Relaxed surfaces of Ga2BiSb (I-42d)

Miller indices refer to the conventional cell with roughly a = 6.3 Å, c = 12.7 Å. A slab's termination, or an adsorbate's site, needn't be the most stable one. Unless it was free, the lattice is the bulk crystal's, which may come from another functional.

A (001) slab (6 Bi, 12 Ga and 6 Sb atoms), relaxed in r2SCAN+rVV10:
24
Lattice="6.2135 0 0 0 6.2135 0 0 0 33.0618" pbc="T T F"
Ga 1.554 4.619 8.55
Bi 5.958 0.271 8.592
Sb 3.359 2.871 8.698
Ga 1.601 1.539 10.298
Ga 4.633 4.669 10.302
Bi 0.013 3.11 11.897
Sb 3.098 6.199 11.867
Ga 4.64 1.49 13.413
Ga 1.565 4.726 13.442
Sb 6.207 0.006 14.969
Bi 3.109 3.105 14.992
Ga 1.478 1.553 16.531
Ga 4.736 4.66 16.531
Bi 3.109 0.002 18.07
Sb 6.207 3.101 18.093
Ga 4.64 1.617 19.649
Ga 1.565 4.594 19.62
Sb 3.098 3.121 21.195
Bi 0.013 6.21 21.164
Ga 1.601 1.567 22.764
Ga 4.633 4.651 22.76
Sb 3.359 0.236 24.364
Bi 5.958 2.836 24.47
Ga 1.554 4.702 24.512

A (102) slab (10 Bi, 20 Ga and 10 Sb atoms), relaxed in r2SCAN+rVV10:
40
Lattice="6.2135 0 0 0 17.5562 0 0 0 23.3292" pbc="T T F"
Sb 0.1 4.4 7.05
Sb 0.071 8.776 7.036
Bi 0.092 13.146 6.959
Bi 0.121 17.553 6.972
Ga 5.003 2.232 7.76
Ga 5.035 6.578 7.78
Ga 4.989 10.929 7.811
Ga 4.962 15.361 7.785
Ga 1.314 4.391 9.428
Ga 1.383 8.832 9.361
Ga 1.446 13.153 9.36
Ga 1.376 17.486 9.425
Bi 2.939 2.185 9.487
Bi 2.946 6.588 9.481
Sb 2.963 10.967 9.481
Sb 2.96 15.344 9.481
Bi 6.126 13.152 11.645
Ga 4.537 15.379 11.625
Sb 6.095 17.54 11.644
Ga 4.597 2.185 11.665
Sb 6.095 4.387 11.685
Ga 4.537 6.548 11.704
Bi 6.126 8.775 11.685
Ga 4.482 10.964 11.665
Bi 2.939 2.186 13.843
Sb 2.96 6.583 13.849
Sb 2.963 10.96 13.849
Bi 2.946 15.339 13.848
Ga 1.376 4.441 13.904
Ga 1.314 17.536 13.902
Ga 1.446 8.775 13.969
Ga 1.383 13.096 13.968
Ga 4.962 6.566 15.545
Ga 4.989 10.998 15.518
Ga 5.035 15.349 15.549
Ga 5.003 2.139 15.569
Sb 0.071 13.151 16.293
Sb 0.1 17.527 16.28
Bi 0.121 4.374 16.358
Bi 0.092 8.781 16.37

A (110) slab (6 Bi, 12 Ga and 6 Sb atoms), relaxed in r2SCAN+rVV10:
24
Lattice="7.5994 0 0 -2.5191 7.1698 0 0 0 25.5352" pbc="T T F"
Bi 2.63 3.506 6.948
Sb -2.46 7.137 7.023
Ga 0.269 2.474 7.82
Ga 2.854 6.078 7.794
Ga -1.381 6.305 9.315
Ga 3.7 2.819 9.389
Sb 6.233 3.651 9.509
Bi 3.694 0.08 9.552
Bi 7.534 0.046 11.618
Sb 2.465 3.644 11.605
Ga -0.048 2.78 11.666
Ga 2.448 6.295 11.787
Ga 3.708 2.71 13.748
Sb 3.724 0.059 13.93
Bi 6.274 3.631 13.917
Ga -1.307 6.365 13.869
Sb 7.493 0.066 16.027
Bi 2.434 3.665 15.983
Ga 2.441 6.404 16.147
Ga -0.122 2.72 16.22
Ga 4.113 2.493 17.742
Ga -0.991 6.058 17.716
Sb -1.2 3.552 18.512
Bi 1.37 7.091 18.588

A (116) slab (12 Bi, 24 Ga and 12 Sb atoms), relaxed in r2SCAN+rVV10 with the first 16 atoms held:
48
Lattice="8.7872 0 0 0 14.5665 0 0 0 24.2983" pbc="T T F"
Sb 0 2.639 10.971
Bi 4.394 2.639 10.971
Sb 2.197 9.923 10.971
Bi 6.59 9.923 10.971
Ga 4.439 5.328 11.419
Ga 6.545 12.612 11.419
Ga 8.742 5.246 11.458
Ga 2.242 12.529 11.458
Bi 2.197 5.947 12.841
Sb 6.59 5.947 12.841
Bi 0 13.23 12.841
Sb 4.394 13.23 12.841
Ga 4.348 1.27 13.328
Ga 0.046 1.353 13.289
Ga 2.151 8.636 13.289
Ga 6.636 8.553 13.328
Bi 5.867 3.161 6.987
Bi 5.117 10.444 6.987
Sb 2.851 3.209 7.054
Sb 8.133 10.492 7.054
Ga 6.453 5.521 8.126
Ga 4.531 12.805 8.126
Ga 2.344 5.486 8.19
Ga 8.64 12.769 8.19
Bi 0 6.62 9.034
Bi 2.197 13.903 9.034
Sb 4.402 6.797 9.155
Sb 6.582 14.081 9.155
Ga 2.195 2.173 9.454
Ga 6.598 2.186 9.493
Ga 0.002 9.456 9.454
Ga 4.386 9.469 9.493
Sb 2.203 1.987 14.675
Bi 6.568 2.095 14.678
Sb 8.781 9.27 14.675
Bi 4.416 9.378 14.678
Ga 2.188 4.59 15.321
Ga 6.557 4.839 15.275
Ga 0.009 11.874 15.321
Ga 4.427 12.123 15.275
Ga 1.243 0.107 16.298
Ga 7.525 0.115 16.26
Ga 0.954 7.39 16.298
Ga 3.459 7.398 16.26
Sb 4.389 5.047 16.791
Sb 6.595 12.33 16.791
Bi 8.733 5.003 16.916
Bi 2.251 12.286 16.916

A (312) slab (12 Bi, 24 Ga and 12 Sb atoms), relaxed in r2SCAN+rVV10 with the first 16 atoms held:
48
Lattice="7.5994 0 0 -2.5612 16.8178 0 0 0 24.352" pbc="T T F"
Sb 1.26 1.909 10.976
Bi 2.519 6.113 10.976
Bi 3.779 10.318 10.976
Sb 5.038 14.522 10.976
Ga 6.35 2.665 11.386
Ga -0.042 6.933 11.425
Ga 1.217 11.09 11.503
Ga 2.53 15.231 11.464
Bi 5.059 0.761 12.849
Bi 6.319 4.965 12.849
Sb -0.021 9.17 12.849
Sb 1.238 13.374 12.849
Ga 2.498 1.581 13.298
Ga 5.07 9.878 13.337
Ga -1.27 14.131 13.259
Ga 3.758 5.737 13.376
Bi 0.337 0.571 6.993
Bi 1.191 3.527 6.979
Sb 3.659 11.884 7.025
Sb 2.833 9.07 7.064
Ga 1.642 13.099 8.126
Ga 5.543 0.778 8.172
Ga 6.712 4.728 8.189
Ga 0.485 9.125 8.206
Sb 6.372 7.247 9.009
Bi 1.25 15.652 9.036
Sb 4.887 3.114 9.156
Bi -0.253 11.522 9.192
Ga 3.754 8.082 9.412
Ga 2.299 3.807 9.499
Ga 4.71 12.327 9.468
Ga -1.441 16.527 9.523
Bi 4.788 12.297 14.612
Sb 2.426 3.858 14.674
Bi -1.325 16.43 14.718
Sb 3.812 8.016 14.765
Ga 1.215 8.609 15.15
Ga 6.285 0.422 15.339
Ga -0.083 4.624 15.354
Ga 2.152 13.177 15.367
Ga -0.78 11.578 16.151
Ga 4.018 2.537 16.298
Ga 3.333 0.103 16.402
Ga 4.875 6.279 16.745
Sb 6.54 2.63 16.832
Bi 0.099 6.852 16.895
Bi 1.595 10.87 16.86
Sb 2.708 15.266 16.888

A (100) slab (8 Bi, 16 Ga and 8 Sb atoms), relaxed in r2SCAN+rVV10 with the first 12 atoms held:
32
Lattice="6.2135 0 0 0 12.4012 0 0 0 26.9515" pbc="T T F"
Bi 0 0 11.89
Bi 3.107 3.1 11.89
Sb 0 6.201 11.89
Sb 3.107 9.301 11.89
Ga 4.725 4.65 13.444
Ga 1.553 7.751 13.379
Ga 4.596 10.851 13.444
Ga 1.553 1.55 13.508
Sb 3.107 0 14.997
Sb 0 3.1 14.997
Bi 3.107 6.201 14.997
Bi 0 9.301 14.997
Ga 4.665 4.629 8.553
Bi 2.844 6.476 8.631
Bi 0.262 9.025 8.631
Ga 4.655 10.872 8.553
Sb 2.866 0.23 8.665
Sb 0.24 2.871 8.665
Ga 4.66 1.55 10.246
Ga 1.498 4.66 10.308
Ga 1.609 10.841 10.308
Ga 4.66 7.751 10.369
Ga 4.66 1.55 16.52
Ga 1.502 4.628 16.581
Ga 4.66 7.751 16.639
Ga 1.605 10.873 16.581
Bi 3.393 3.378 18.247
Sb 5.994 5.972 18.231
Sb 3.326 9.529 18.231
Bi 5.927 12.123 18.247
Ga 1.553 7.751 18.291
Ga 1.553 1.55 18.37

A (101) slab (12 Bi, 24 Ga and 12 Sb atoms), relaxed in r2SCAN+rVV10 with the first 22 atoms held:
48
Lattice="6.2135 0 0 0 13.8708 0 0 0 31.1256" pbc="T T F"
Ga 1.553 6.263 12.033
Ga 4.66 13.198 12.033
Bi 3.107 4.152 12.785
Bi 0 11.087 12.785
Ga 1.489 2.07 13.48
Ga 4.596 9.006 13.48
Bi 0 6.924 14.174
Bi 3.107 13.859 14.174
Ga 4.66 4.813 14.926
Ga 1.553 11.749 14.926
Sb 0 2.76 15.563
Sb 3.107 9.696 15.563
Ga 4.725 0.679 16.257
Ga 1.618 7.614 16.257
Sb 3.107 5.532 16.952
Sb 0 12.468 16.952
Ga 1.553 3.479 17.588
Ga 4.66 10.415 17.588
Bi 3.107 1.369 18.34
Bi 0 8.304 18.34
Ga 4.596 6.222 19.035
Ga 1.489 13.158 19.035
Bi 5.747 0.571 7.371
Bi 3.474 2.51 8.339
Bi 0.115 9.689 8.278
Ga 4.991 12.087 8.506
Ga 3.025 5.453 8.89
Ga 1.518 0.78 9.331
Ga 4.979 7.679 9.604
Sb 0.222 5.446 9.871
Sb 2.931 12.484 10.076
Ga 4.73 3.457 10.65
Ga 1.486 10.307 10.608
Sb 0.012 1.412 11.429
Sb 3.104 8.311 11.388
Bi 6.202 4.138 19.746
Bi 3.134 11.044 19.695
Ga 1.587 8.953 20.503
Ga 4.544 2.095 20.561
Sb 6.036 13.831 21.05
Sb 3.33 6.998 21.264
Ga 1.988 4.701 21.52
Ga 4.693 11.65 21.864
Ga 6.17 7.114 22.351
Ga 1.904 0.381 22.584
Sb 0.433 9.99 22.725
Sb 3.212 2.699 22.803
Bi 2.625 11.881 23.747

A (112) slab (6 Bi, 12 Ga and 6 Sb atoms), relaxed in r2SCAN+rVV10 with the first 12 atoms held:
24
Lattice="7.5994 0 0 0 8.7872 0 0 0 25.2146" pbc="T T F"
Ga 1.281 2.242 10.815
Ga 5.08 8.742 10.815
Ga 5.028 4.439 10.889
Ga 1.228 6.545 10.889
Bi 2.519 0 11.748
Bi 6.319 2.197 11.748
Sb 2.519 4.394 11.748
Sb 6.319 6.59 11.748
Ga 2.54 4.348 14.4
Ga 6.34 6.636 14.4
Ga 2.487 0.046 14.474
Ga 6.287 2.151 14.474
Ga 3.744 6.478 8.05
Ga 0.212 0.004 8.065
Ga 3.723 2.261 8.081
Sb 1.102 2.465 8.127
Bi 5.434 4.365 8.12
Bi 1.044 6.23 8.109
Sb 5.096 8.769 8.106
Sb 7.594 0.01 15.426
Sb 3.764 2.18 15.433
Bi 7.569 4.403 15.533
Bi 3.783 6.609 15.53
Ga 2.428 0.104 17.205
